Relaxed structures: amorphous Co86Hf14

A learned potential made each cell by melting and quenching, and DFT then relaxed it at 0 K.

A cell of the glass, with its volume free (Co86Hf14), relaxed in r2SCAN:
100
Lattice="10.6912 0 0 0 10.6912 0 0 0 10.6912" pbc="T T T"
Co 10.07 7.305 0.245
Hf 4.378 10.661 0.288
Co 6.036 8.651 0.453
Co 8.305 2.563 0.619
Co 1.944 3.659 0.621
Co 9.009 4.875 0.831
Co 3.773 7.77 0.837
Co 1.025 0.526 0.88
Co 7.546 6.746 0.882
Co 8.396 8.999 1.127
Co 6.092 1.993 1.209
Co 9.269 0.584 1.287
Co 0.472 5.301 1.488
Co 10.549 2.775 1.555
Co 1.364 7.552 1.727
Co 10.641 9.333 1.842
Co 2.721 1.859 1.862
Co 2.771 5.514 1.899
Co 5.284 6.164 1.979
Co 4.522 3.772 2.063
Co 6.764 10.601 2.099
Co 2.451 9.702 2.198
Co 7.101 3.918 2.397
Co 9.568 7.2 2.52
Co 4.856 8.998 2.51
Co 6.944 8.219 2.714
Co 4.493 0.622 2.865
Co 8.288 1.862 3.04
Co 7.519 6.038 3.249
Co 3.222 7.488 3.169
Co 8.691 9.813 3.335
Co 1.613 3.578 3.38
Hf 9.599 4.404 3.44
Hf 0.017 0.874 3.602
Co 6.068 2.053 3.694
Co 1.132 6.257 3.701
Co 2.423 0.643 3.89
Co 3.738 2.733 4.047
Co 0.976 8.644 3.967
Co 5.642 4.556 4.117
Co 3.429 5.204 4.085
Co 5.369 7.126 4.309
Co 3.641 9.409 4.502
Co 9.645 6.766 4.727
Hf 6.163 10.191 4.695
Co 7.728 8.088 4.861
Co 7.662 3.349 5.049
Co 8.467 0.895 5.223
Co 1.531 2.14 5.415
Co 9.997 2.804 5.352
Co 0.86 4.794 5.404
Co 9.732 9.34 5.374
Co 7.277 5.78 5.519
Co 3.948 1.065 5.674
Co 5.381 2.93 5.821
Hf 2.931 7.112 5.826
Hf 1.65 10.048 6.166
Co 5.118 5.405 6.272
Co 0.39 7.411 6.319
Hf 3.032 3.921 6.465
Co 10.374 0.887 6.813
Co 6.657 1.129 6.831
Co 4.184 9.671 6.797
Co 7.753 9.724 6.802
Hf 9.329 5.023 6.885
Hf 5.883 7.872 6.921
Co 8.641 7.468 6.951
Co 8.663 2.343 7.314
Co 6.815 3.714 7.355
Co 0.446 3.358 7.453
Co 1.944 1.624 7.672
Co 1.347 5.674 7.662
Co 10.113 9.272 7.683
Co 6.833 5.841 8.095
Co 1.971 8.232 8.114
Hf 4.469 1.689 8.188
Co 3.813 6.211 8.21
Co 8.615 0.381 8.535
Co 4.871 4.184 8.502
Co 10.477 7.213 8.63
Co 5.919 10.173 8.651
Co 3.102 10.299 8.676
Co 0.857 10.569 8.828
Co 2.413 3.836 9.033
Co 8.656 3.676 9.169
Co 4.183 8.392 9.225
Co 6.834 2.082 9.257
Hf 7.907 8.477 9.266
Co 8.576 6.024 9.474
Co 0.003 4.823 9.617
Hf 10.577 2.112 9.681
Co 5.614 6.705 9.865
Co 2.427 1.465 10.035
Hf 1.951 6.45 10.109
Co 9.985 9.798 10.237
Co 7.349 0.205 10.528
Co 4.273 2.813 10.564
Hf 6.478 4.387 10.607
Co 4.025 5.159 10.646
Co 1.787 9.154 10.57

A cell of the glass, with its volume free (Co86Hf14), relaxed in r2SCAN:
100
Lattice="10.7046 0 0 0 10.7046 0 0 0 10.7046" pbc="T T T"
Co 9.865 0.662 0.198
Co 0.862 2.593 0.246
Co 8.134 6.936 0.175
Co 5.294 2.444 0.293
Co 2.449 4.627 0.386
Hf 10.467 5.15 0.688
Co 1.723 7.119 0.711
Co 7.614 1.275 0.872
Co 0.424 9.486 0.908
Co 5.432 0.242 1.097
Hf 3.143 9.49 1.181
Hf 7.472 4.068 1.253
Co 3.958 6.877 1.369
Co 6.255 6.625 1.541
Hf 8.185 9.146 1.559
Hf 3.15 1.958 1.72
Co 9.583 2.538 1.749
Co 10.24 7.435 1.812
Co 4.811 4.402 1.886
Co 0.739 0.913 2.034
Co 5.612 8.896 2.218
Co 0.866 3.418 2.424
Co 5.733 2.255 2.606
Co 8.37 6.444 2.597
Co 9.129 0.423 2.841
Co 1.727 7.995 2.822
Hf 2.431 5.33 2.911
Co 6.762 0.126 3.097
Co 10.404 9.334 3.217
Co 7.847 2.373 3.299
Co 4.376 0.208 3.449
Co 9.383 4.459 3.42
Co 6.639 4.896 3.499
Co 4.662 6.13 3.625
Co 3.916 8.45 3.626
Co 6.471 7.541 3.896
Co 2.233 2.335 3.997
Hf 1.839 10.371 3.986
Co 4.443 3.415 4.135
Hf 10.554 6.928 4.333
Co 8.24 8.944 4.439
Hf 10.364 2.038 4.471
Co 0.815 4.403 4.67
Co 5.834 1.401 5.016
Co 8.107 6.253 4.952
Co 2.433 7.241 4.973
Co 7.996 0.697 5.072
Co 5.798 9.616 5.069
Hf 7.583 3.495 5.538
Co 9.991 10.125 5.475
Co 3.515 1.225 5.594
Co 3.612 5.151 5.573
Co 5.884 5.49 5.726
Co 4.614 7.514 5.732
Co 3.494 9.589 5.836
Co 2.418 3.21 6.114
Co 9.741 4.969 6.078
Co 1.086 8.804 6.191
Co 1.153 0.744 6.372
Co 4.825 3.127 6.435
Co 9.395 7.938 6.402
Co 6.783 7.631 6.47
Co 9.387 1.351 6.892
Co 0.237 3.157 6.903
Hf 1.503 5.642 6.853
Hf 7.53 9.953 7.189
Co 4.911 0.494 7.25
Co 7.929 5.772 7.251
Co 6.892 1.811 7.388
Co 2.822 7.866 7.506
Co 4.579 6.309 7.717
Co 5.003 8.941 7.823
Co 8.79 3.45 7.914
Co 6.236 4.335 7.9
Co 2.551 10.214 7.922
Co 2.659 1.837 7.951
Co 0.383 7.515 8.012
Co 3.457 4.254 8.115
Hf 10.465 9.934 8.486
Co 10.083 5.42 8.629
Co 8.678 7.556 8.554
Co 4.944 2.395 8.684
Co 0.208 1.744 8.75
Co 8.524 1.095 9.05
Co 1.177 3.93 9.032
Co 6.412 7.181 8.959
Co 2.09 6.229 9.364
Co 6.299 0.348 9.461
Co 7.888 5.125 9.54
Co 7.052 2.852 9.576
Co 1.841 8.775 9.619
Co 3.954 0.287 9.743
Co 3.964 7.718 9.741
Co 8.092 9.458 9.744
Co 3.078 2.697 10.03
Co 9.376 3.069 10.148
Hf 4.986 5.087 10.125
Co 10.382 7.634 10.198
Co 1.636 0.464 10.3
Co 5.799 8.884 10.565

A cell of the glass, with its volume free (Co86Hf14), relaxed in r2SCAN:
100
Lattice="10.6916 0 0 0 10.6916 0 0 0 10.6916" pbc="T T T"
Co 0.568 10.633 0.302
Co 0.785 2.693 0.357
Co 4.681 4.856 0.411
Co 6.021 7.088 0.376
Co 2.714 1.217 0.491
Co 7.27 9.442 0.599
Co 4.998 2.186 0.749
Co 4.62 10.436 0.814
Co 9.619 8.77 1.017
Hf 1.364 7.469 1.149
Co 9.835 5.968 1.196
Hf 7.333 4.941 1.424
Hf 9.104 0.81 1.46
Co 2.924 3.338 1.47
Co 3.949 8.171 1.474
Co 9.546 3.427 1.624
Co 2.357 10.012 1.828
Co 7.097 2.294 1.896
Co 0.906 4.515 1.886
Co 7.929 7.4 1.924
Co 3.173 5.671 2.118
Co 6.008 8.675 2.389
Co 5.969 0.44 2.495
Co 1.079 1.527 2.462
Co 5.425 6.303 2.532
Co 3.536 1.275 2.698
Co 0.286 9.704 2.696
Co 10.073 7.483 3.041
Co 8.176 9.645 3.038
Hf 5.115 3.396 3.148
Co 4.113 9.808 3.338
Co 9.138 5.344 3.447
Co 2.531 8.007 3.534
Co 8.162 3.251 3.71
Co 2.478 3.39 3.745
Co 10.576 3.173 3.813
Co 9.988 0.681 3.982
Co 7.368 1.099 4.19
Hf 1.096 5.742 4.162
Co 3.767 5.572 4.337
Co 4.776 7.7 4.294
Co 1.934 10.521 4.275
Co 6.294 5.18 4.447
Hf 7.521 7.48 4.511
Co 6.054 9.842 4.62
Co 9.774 8.982 4.684
Hf 4.273 1.156 5.243
Co 1.287 1.89 5.197
Co 1.065 8.217 5.266
Co 6.612 2.883 5.547
Co 9.699 6.551 5.56
Co 9.087 1.95 5.682
Co 8.209 4.713 5.654
Co 3.51 9.209 5.683
Co 8.207 10.123 5.669
Co 4.396 3.886 5.773
Co 2.047 4.092 6.02
Co 10.374 4.072 6.065
Co 2.853 6.845 6.093
Co 0.131 10.558 6.061
Co 5.208 6.414 6.2
Co 5.963 8.592 6.504
Co 6.688 0.748 6.72
Co 2.32 0.288 6.997
Co 0.826 6.163 6.984
Co 6.313 4.666 7.19
Co 7.575 6.779 7.15
Co 0.198 1.933 7.292
Hf 9.729 8.387 7.333
Co 2.943 2.462 7.418
Co 1.661 8.741 7.389
Co 5.272 2.435 7.515
Co 4.794 10.321 7.609
Co 8.915 0.439 7.681
Co 3.972 8.028 7.816
Hf 8.261 3.065 7.909
Co 9.29 5.493 7.879
Hf 3.844 5.102 8.163
Co 7.305 9.256 8.226
Co 0.343 10.505 8.46
Hf 0.838 4.018 8.589
Co 5.813 6.983 8.618
Co 1.981 6.958 8.843
Co 4.101 1.092 9.217
Co 1.644 1.456 9.179
Co 6.991 5.107 9.426
Co 5.685 3.295 9.54
Hf 6.696 0.723 9.637
Co 9.804 1.751 9.685
Co 10.667 6.277 9.672
Co 0.252 8.531 9.671
Hf 2.71 9.564 9.716
Co 3.233 3.193 9.814
Co 5.308 9.015 9.768
Co 9.047 10.031 9.759
Hf 8.298 7.332 9.912
Co 9.387 4.424 10.138
Co 3.828 6.936 10.222
Co 7.753 2.845 10.533
Co 2.181 5.126 10.614

A cell of the glass, with its volume free (Co86Hf14), relaxed in r2SCAN:
100
Lattice="10.6985 0 0 0 10.6985 0 0 0 10.6985" pbc="T T T"
Hf 1.883 3.517 0.004
Co 1.445 6.158 0.031
Co 4.705 2.977 0.108
Co 3.851 5.625 0.271
Co 1.396 9.482 0.383
Co 8.519 0.637 0.582
Hf 4.064 10.005 0.646
Co 9.358 9.05 0.71
Co 7.533 7.211 0.806
Co 5.227 7.666 0.754
Co 9.807 6.631 0.894
Co 6.266 0.887 1.032
Co 6.043 5.073 1.077
Co 10.355 4.394 1.338
Co 2.797 7.74 1.424
Co 1.614 0.982 1.63
Co 8.18 3.208 1.681
Co 3.712 1.737 1.794
Co 10.244 2.034 1.87
Co 3.887 4.094 2.038
Co 6.654 9.441 1.969
Co 1.951 5.589 2.166
Co 0.598 7.927 2.187
Co 5.944 2.732 2.338
Co 10.444 10.304 2.341
Co 8.253 5.436 2.486
Co 4.189 6.409 2.58
Co 2.269 9.694 2.615
Co 6.4 7.162 2.906
Co 4.567 8.679 2.935
Co 5.043 0.398 3.212
Hf 8.019 0.808 3.169
Hf 1.56 3.267 3.219
Co 10.586 5.809 3.188
Hf 8.8 8.132 3.216
Co 5.763 4.961 3.374
Co 4.257 2.688 3.944
Co 7.487 3.592 3.893
Co 2.273 7.315 3.897
Co 2.534 0.982 3.997
Co 9.744 3.454 3.965
Co 0.018 1.088 4.172
Co 3.355 5.016 4.258
Co 0.905 9.521 4.434
Co 3.416 9.567 4.609
Co 8.983 5.656 4.932
Co 0.044 7.448 4.862
Co 6.287 1.861 4.976
Hf 6.414 9.48 4.97
Co 6.781 6.447 5.144
Co 4.496 7.197 5.134
Co 9.412 9.948 5.071
Co 0.842 4.93 5.204
Co 5.322 4.206 5.401
Co 4.42 0.799 5.577
Co 0.527 2.47 5.914
Co 8.558 7.824 6.029
Co 1.912 0.213 6.146
Hf 3.025 3.051 6.148
Co 7.484 3.998 6.075
Co 2.132 8.205 6.136
Hf 8.572 1.554 6.187
Co 2.653 5.913 6.279
Co 9.711 4.165 6.636
Co 4.228 9.416 6.665
Co 10.432 6.386 6.892
Co 10.634 8.766 6.998
Co 5.03 5.386 7.256
Co 6.238 8.076 7.262
Co 8.262 9.679 7.313
Co 10.548 0.403 7.384
Co 6.196 10.662 7.412
Hf 5.934 2.571 7.625
Co 1.345 4.294 7.649
Hf 7.637 5.897 7.727
Co 3.915 7.411 7.657
Co 3.845 0.808 7.829
Co 1.737 1.814 8.116
Co 1.537 6.899 8.199
Co 10.305 2.617 8.271
Co 8.158 3.534 8.451
Hf 2.068 9.663 8.493
Co 3.676 3.157 8.746
Co 3.195 5.395 8.793
Co 8.17 1.089 8.903
Co 4.737 9.299 8.939
Co 9.672 9.691 9.106
Hf 10.258 5.19 9.264
Co 5.611 6.883 9.341
Co 5.807 4.585 9.409
Co 8.696 7.475 9.398
Co 5.293 0.932 9.62
Co 0.276 7.934 9.838
Co 3.17 7.699 9.869
Hf 7.034 9.425 9.928
Co 2.847 1.221 10.136
Hf 0.181 0.869 10.157
Co 7.003 2.714 10.401
Co 9.407 2.927 10.418
Co 8.026 5.049 10.554
